Relaxed surfaces of GaAl3S6 (Pc)

Miller indices refer to the conventional cell with roughly a = 11.2 Å, b = 6.4 Å, c = 7.0 Å, beta = 121.5°. A slab's termination, or an adsorbate's site, needn't be the most stable one. Unless it was free, the lattice is the bulk crystal's, which may come from another functional.

A (010) slab (12 Al, 4 Ga and 24 S atoms), relaxed in r2SCAN:
40
Lattice="7.05 0 0 1.1692 9.6226 0 0 0 27.9608" pbc="T T F"
S 6.228 1.39 7.017
S 7.046 4.735 8.086
S 4.984 8.017 8.155
Ga 6.606 9.437 8.235
Al 5.781 3.032 8.422
S 4.08 2.852 9.774
Al 7.501 4.852 10.23
S 2.391 6.091 10.266
Al 5.428 7.896 10.333
S 7.335 9.157 10.419
Al 3.957 4.614 11.105
S 0.69 2.895 11.236
S 3.872 9.243 11.337
S 5.81 5.937 11.395
Al 1.98 7.991 11.446
Al 1.353 3.16 13.303
S 3.359 4.275 13.324
S 5.186 1.235 13.456
S 1.27 7.562 13.46
Ga 4.453 9.519 13.564
Ga 7.978 9.519 14.397
S 1.661 1.235 14.504
S 4.795 7.562 14.501
S 6.884 4.275 14.637
Al 4.878 3.16 14.658
Al 5.505 7.991 16.515
S 2.285 5.937 16.566
S 7.397 9.243 16.624
S 4.215 2.895 16.725
Al 7.482 4.614 16.856
S 3.81 9.157 17.542
Al 1.903 7.896 17.628
Al 3.976 4.852 17.731
S 5.916 6.091 17.695
S 0.555 2.852 18.187
Al 2.256 3.032 19.539
Ga 3.081 9.437 19.725
S 1.459 8.017 19.806
S 3.521 4.735 19.875
S 2.703 1.39 20.944

A (101) slab (18 Al, 6 Ga and 36 S atoms), relaxed in r2SCAN with the first 22 atoms held:
60
Lattice="6.465 0 0 0 16.1184 0 0 0 25.944" pbc="T T F"
S 5.92 9.268 10.556
S 2.639 7.503 11.206
S 0.598 15.555 11.179
Al 0.62 7.857 11.94
Al 2.615 15.9 11.939
S 5.885 5.895 11.96
S 3.798 13.93 11.961
Al 3.663 6.118 12.54
S 2.739 4.026 12.618
Ga 6.041 14.19 12.564
S 0.545 12.095 12.661
S 5.867 2.265 13.283
S 3.826 10.331 13.31
Al 3.85 2.61 14.043
Al 5.845 10.685 14.044
S 2.667 0.64 14.065
S 0.58 8.723 14.065
Al 2.802 8.945 14.645
Ga 0.424 0.899 14.669
S 3.726 6.854 14.722
S 5.92 14.923 14.765
S 0.598 5.092 15.388
S 5.56 0.235 7.332
S 4.138 8.254 7.317
S 2.416 1.844 7.5
S 0.846 9.877 7.453
Al 0.392 1.567 8.334
Al 2.86 9.617 8.312
S 0.667 6.243 8.437
S 2.615 14.346 8.422
Al 3.654 0.141 8.456
Ga 6.054 8.155 8.456
S 3.833 4.77 9.043
S 5.88 12.885 8.983
Ga 0.489 11.062 9.5
Al 2.76 2.961 9.552
Al 3.832 13.094 9.746
Al 5.88 5.024 9.762
S 2.773 11.031 10.046
S 0.501 2.968 10.073
S 3.799 1.166 10.554
S 2.831 13.246 15.628
Al 2.742 5.185 15.946
Al 0.609 13.298 15.921
S 3.793 3.241 16.229
S 5.988 11.359 16.225
Ga 6.005 3.569 16.839
S 2.763 9.591 16.845
S 0.568 1.505 16.895
Al 3.826 11.635 16.936
Al 4.056 7.804 17.213
Al 5.706 15.848 17.278
Ga 0.485 6.206 17.607
S 6.091 8.231 17.759
Al 2.83 14.191 17.794
S 3.703 0.088 17.958
S 2.825 6.134 18.036
S 0.512 14.184 18.063
S 6.125 4.542 18.813
S 3.667 12.505 18.927

A (10-1) slab (12 Al, 4 Ga and 24 S atoms), relaxed in r2SCAN with the first 16 atoms held:
40
Lattice="6.465 0 0 0 9.6934 0 0 0 26.6907" pbc="T T F"
Al 3.663 4.501 10.97
Ga 6.041 9.333 10.994
S 0.598 1.52 11.492
S 2.639 6.347 11.512
Al 2.615 1.031 12.169
Al 0.62 5.885 12.183
S 3.726 2.971 12.692
S 5.92 7.786 12.722
S 0.58 4.469 13.989
S 2.667 9.303 13.969
Al 2.802 4.076 14.47
Ga 0.424 8.908 14.493
S 5.867 1.095 14.991
S 3.826 5.922 15.011
Al 3.85 0.606 15.668
Al 5.845 5.46 15.683
S 2.608 0.567 6.887
S 0.62 5.415 6.909
S 5.758 1.989 7.74
S 3.911 6.837 7.757
Ga 0.693 0.364 7.872
Al 2.51 5.23 7.901
Al 3.799 1.396 8.547
Al 5.878 6.266 8.543
S 2.765 3.412 9.21
S 0.507 8.23 9.228
S 3.817 0.081 10.457
S 5.858 4.957 10.471
S 2.807 2.579 16.251
S 0.469 7.394 16.287
S 3.692 8.859 17.429
S 5.985 4.027 17.453
Al 3.749 3.627 18.13
Ga 5.954 8.472 18.166
S 0.428 0.706 18.742
Al 2.577 0.683 18.671
Al 0.66 5.538 18.692
S 2.802 5.523 18.734
S 3.726 2.138 19.76
S 5.973 6.976 19.817
